Relaxed surfaces of LiMg4InSi (P4/mmm)

Miller indices refer to the conventional cell with roughly a = 4.6 Å, c = 6.7 Å. A slab's termination, or an adsorbate's site, needn't be the most stable one. Unless it was free, the lattice is the bulk crystal's, which may come from another functional.

A (101) slab (8 In, 8 Li, 32 Mg and 8 Si atoms), relaxed in r2SCAN:
56
Lattice="8.2145 0 0 0 9.2613 0 0 0 29.6391" pbc="T T F"
Li 0.046 0 7.379
Mg 5.289 0 8.204
Mg 5.457 4.631 8.233
Mg 1.53 2.397 8.456
Mg 1.53 6.865 8.456
In 6.921 2.246 8.885
In 6.921 7.015 8.885
Si 2.717 0 9.064
Si 2.869 4.631 9.172
Mg 4.15 2.295 9.989
Mg 0.108 4.631 10.004
Mg 4.15 6.966 9.989
Mg 0.171 0 10.18
Li 5.608 0 11.122
Li 5.504 4.631 11.116
Mg 2.751 0 11.866
Mg 2.715 4.631 11.89
Mg 7.091 2.32 11.966
Mg 7.091 6.941 11.966
Si 0.125 4.631 12.845
Si 0.154 0 12.914
In 4.287 2.304 12.936
In 4.287 6.957 12.936
Mg 1.449 2.329 13.76
Mg 1.449 6.932 13.76
Mg 5.816 0 13.999
Mg 5.81 4.631 13.955
Li 2.977 0 14.802
Li 3.01 4.631 14.837
Mg 0.172 4.631 15.64
Mg 0.178 0 15.684
Mg 4.539 2.301 15.879
Mg 4.539 6.96 15.879
In 1.701 2.327 16.703
Si 5.834 4.631 16.725
In 1.701 6.935 16.703
Si 5.862 0 16.794
Mg 3.273 0 17.749
Mg 7.111 2.31 17.673
Mg 7.111 6.951 17.673
Mg 3.237 4.631 17.773
Li 0.484 0 18.523
Li 0.38 4.631 18.517
Mg 5.817 4.631 19.459
Mg 5.88 0 19.636
Mg 1.838 2.335 19.65
Mg 1.838 6.926 19.65
Si 3.119 0 20.467
Si 3.271 4.631 20.576
In 7.281 2.385 20.754
In 7.281 6.876 20.754
Mg 4.458 2.234 21.184
Mg 4.458 7.027 21.184
Mg 0.531 0 21.406
Mg 0.698 4.631 21.435
Li 5.942 4.631 22.26

A (101) slab (4 In, 4 Li, 16 Mg and 4 Si atoms), relaxed in r2SCAN with the first 11 atoms held:
28
Lattice="4.6306 0 0 0 8.2145 0 0 0 28.7555" pbc="T T F"
In 2.315 1.689 12.024
Si 0 5.796 12.024
Mg 2.315 7.091 12.907
Mg 0 3.196 13.052
Li 0 0.383 13.936
Mg 0 5.785 14.82
Mg 2.315 1.891 14.965
Si 0 3.186 15.848
In 2.315 7.293 15.848
Mg 2.315 4.48 16.732
Mg 0 0.586 16.877
Mg 0 2.806 7.299
Mg 2.315 7.098 7.503
In 2.315 4.293 8.083
Si 0 0.212 8.218
Mg 2.315 1.515 9.057
Mg 0 5.768 9.117
Li 0 2.963 10.164
Mg 0 0.126 10.955
Mg 2.315 4.528 11.086
Li 0 5.999 17.639
Mg 0 3.206 18.593
Mg 2.315 7.388 18.768
Si 0 0.579 19.65
In 2.315 4.628 19.954
Mg 2.315 1.795 20.246
Mg 0 6.233 20.558
Li 0 3.331 21.43

A (112) slab (5 In, 5 Li, 20 Mg and 5 Si atoms), relaxed in r2SCAN:
35
Lattice="6.5487 0 0 0 9.4298 0 0 0 23.9429" pbc="T T F"
Li 0 4.728 6.868
Mg 1.696 2.205 7.038
Mg 4.852 2.205 7.038
In 3.274 4.735 7.064
Si 3.274 0.051 7.339
Mg 1.711 7.265 7.304
Mg 4.838 7.265 7.304
Mg 1.655 0.039 9.498
Mg 4.893 0.039 9.498
In 0 2.55 9.515
Li 3.274 2.483 9.55
Mg 1.671 5.031 9.625
Mg 4.878 5.031 9.625
Si 0 7.255 9.621
Mg 1.642 7.263 11.876
Mg 4.907 7.263 11.876
Li 0 0.334 11.971
In 3.274 0.334 11.971
Si 3.274 5.049 11.971
Mg 1.642 2.835 12.067
Mg 4.907 2.835 12.067
Si 0 2.843 14.322
Mg 1.671 5.067 14.318
Mg 4.878 5.067 14.318
Mg 1.655 0.629 14.445
Mg 4.893 0.629 14.445
In 0 7.548 14.428
Li 3.274 7.615 14.393
Si 3.274 0.617 16.604
Mg 1.711 2.833 16.639
Mg 4.838 2.833 16.639
In 3.274 5.363 16.879
Mg 1.696 7.893 16.904
Mg 4.852 7.893 16.904
Li 0 5.37 17.075

A (001) slab (4 In, 4 Li, 16 Mg and 4 Si atoms), relaxed in r2SCAN with the first 10 atoms held:
28
Lattice="6.5487 0 0 0 6.5487 0 0 0 26.0848" pbc="T T F"
Li 0 0 12.13
In 3.274 0 12.13
In 0 3.274 12.13
Li 3.274 3.274 12.13
Mg 1.637 1.637 13.955
Mg 4.912 1.637 13.955
Mg 1.637 4.912 13.955
Mg 4.912 4.912 13.955
Si 0 0 15.522
Si 3.274 3.274 15.522
Mg 2.159 1.119 7.233
Mg 5.434 2.16 7.234
Mg 1.121 4.395 7.232
Mg 4.394 5.433 7.233
Si 0.002 0 8.697
Si 3.275 3.276 8.697
Mg 4.859 1.585 10.258
Mg 1.585 1.69 10.258
Mg 4.965 4.859 10.258
Mg 1.69 4.964 10.259
Mg 1.638 1.636 17.146
Mg 4.913 1.638 17.147
Mg 1.636 4.911 17.146
Mg 4.911 4.912 17.146
In 3.274 0 19.227
In 0 3.274 19.228
Li 0.002 0 19.684
Li 3.274 3.276 19.684

A (100) slab (4 In, 4 Li, 16 Mg and 4 Si atoms), relaxed in r2SCAN with the first 14 atoms held:
28
Lattice="4.6306 0 0 0 6.785 0 0 0 30.5472" pbc="T T F"
Li 0 0 11.801
Mg 2.315 1.825 11.801
Si 0 3.392 11.801
Mg 2.315 4.96 11.801
In 2.315 0 14.116
Mg 0 1.825 14.116
Mg 0 4.96 14.116
Li 0 0 16.431
Mg 2.315 1.825 16.431
Si 0 3.392 16.431
Mg 2.315 4.96 16.431
In 2.315 0 18.747
Mg 0 1.825 18.747
Mg 0 4.96 18.747
Li 0 0 7.2
Mg 2.315 1.923 7.231
Si 0 3.392 7.194
Mg 2.315 4.862 7.231
In 2.315 0 9.436
Mg 0 1.875 9.489
Mg 0 4.91 9.489
Li 0 0 20.976
Mg 2.315 1.836 21.096
Si 0 3.392 21.104
Mg 2.315 4.949 21.096
In 2.315 0 23.408
Mg 0 1.691 23.372
Mg 0 5.094 23.372
